Relaxed surfaces of Fe3Co4Ga (P4/mmm)

Miller indices refer to the conventional cell with roughly a = 4.0 Å, c = 5.7 Å. A slab's termination, or an adsorbate's site, needn't be the most stable one. Unless it was free, the lattice is the bulk crystal's, which may come from another functional.

A (112) slab (24 Co, 18 Fe and 6 Ga atoms, net moment 91 μB), relaxed in r2SCAN:
48
Lattice="5.6789 0 0 0 8.039 0 0 0 24.2407" pbc="T T F"
Ga 2.839 2.009 6.978
Fe 0 6.047 7.146
Fe 2.839 6.031 7.116
Co 1.454 7.995 7.13
Co 4.225 7.995 7.13
Fe 0 1.994 7.159
Co 1.41 4.045 7.161
Co 4.269 4.045 7.161
Ga 0 0.002 9.119
Fe 2.839 0.004 9.103
Co 1.428 2.038 9.124
Co 4.251 2.038 9.124
Fe 0 4.025 9.09
Fe 2.839 4.019 9.099
Co 1.419 6.006 9.089
Co 4.26 6.006 9.089
Co 1.417 0.034 11.149
Co 4.261 0.034 11.149
Fe 0 2.022 11.113
Fe 2.839 2.018 11.114
Co 1.42 4.002 11.089
Co 4.259 4.002 11.089
Fe 0 6.036 11.121
Ga 2.839 6.039 11.122
Fe 0 0.019 13.127
Fe 2.839 0.015 13.128
Co 1.422 2.003 13.091
Co 4.257 2.003 13.091
Ga 0 4.037 13.118
Fe 2.839 4.04 13.12
Co 1.42 6.074 13.151
Co 4.259 6.074 13.151
Fe 0 2.034 15.138
Ga 2.839 2.035 15.122
Fe 0 6.057 15.142
Co 1.412 8.038 15.117
Co 4.267 8.038 15.117
Co 1.42 4.07 15.151
Co 4.258 4.07 15.151
Fe 2.839 6.051 15.151
Fe 2.839 0.044 17.082
Co 1.385 2.081 17.11
Co 4.293 2.081 17.11
Fe 0 4.045 17.125
Fe 2.839 4.029 17.095
Co 1.43 6.031 17.08
Co 4.249 6.031 17.08
Ga 0 0.028 17.263

A (001) slab (8 Co, 6 Fe and 2 Ga atoms, net moment 30.9 μB), relaxed in r2SCAN with the first 8 atoms held:
16
Lattice="4.0156 0 0 0 4.0156 0 0 0 24.0607" pbc="T T F"
Co 2.008 0 9.841
Co 0 2.008 9.841
Fe 0 0 11.301
Ga 2.008 2.008 11.301
Co 2.008 0 12.76
Co 0 2.008 12.76
Fe 0 0 14.146
Fe 2.008 2.008 14.146
Co 2.008 0 7.11
Co 0 2.008 7.11
Fe 0 0 8.394
Fe 2.008 2.008 8.418
Co 2.008 0 15.579
Co 0 2.008 15.579
Fe 0 0 16.904
Ga 2.008 2.008 17.036

A (113) slab (28 Co, 21 Fe and 7 Ga atoms, net moment 106.9 μB), relaxed in r2SCAN with the first 20 atoms held:
56
Lattice="5.6789 0 0 2.8394 10.2439 0 0 0 24.7553" pbc="T T F"
Co 4.259 9.093 10.649
Co 7.099 9.093 10.649
Fe 2.839 0.799 11.013
Fe 5.679 0.799 11.013
Co 1.42 2.75 11.377
Co 4.259 2.75 11.377
Ga 2.839 4.741 11.802
Fe 5.679 4.741 11.802
Co 4.259 6.732 12.226
Co 7.099 6.732 12.226
Fe 2.839 8.682 12.59
Fe 5.679 8.682 12.59
Co 1.42 0.388 12.954
Co 4.259 0.388 12.954
Fe 2.839 2.38 13.379
Ga 5.679 2.38 13.379
Co 1.42 4.371 13.804
Co 4.259 4.371 13.804
Fe 2.839 6.321 14.167
Fe 5.679 6.321 14.167
Ga 2.839 1.638 7.088
Fe 5.679 1.63 7.177
Co 1.394 3.56 7.552
Co 4.285 3.56 7.552
Fe 2.839 5.528 7.854
Fe 5.679 5.528 7.914
Co 4.246 7.421 8.286
Co 7.112 7.421 8.286
Ga 2.839 9.429 8.552
Fe 5.679 9.444 8.663
Co 1.416 1.186 9.059
Co 4.263 1.186 9.059
Fe 2.839 3.167 9.447
Fe 5.679 3.165 9.448
Co 1.421 5.105 9.807
Co 4.258 5.105 9.807
Fe 2.839 7.097 10.217
Ga 5.679 7.097 10.246
Co 4.255 8.274 14.537
Co 7.103 8.274 14.537
Ga 2.839 0.025 14.947
Fe 5.679 0.03 14.965
Co 1.423 2.015 15.351
Co 4.256 2.015 15.351
Fe 5.679 3.986 15.748
Fe 2.839 3.981 15.763
Co 4.27 5.908 16.1
Co 7.087 5.908 16.1
Fe 5.679 7.956 16.467
Ga 2.839 7.895 16.612
Co 4.216 9.95 16.905
Co 7.142 9.95 16.905
Fe 2.839 1.616 17.244
Fe 5.679 1.659 17.28
Co 1.434 3.577 17.595
Co 4.245 3.577 17.595
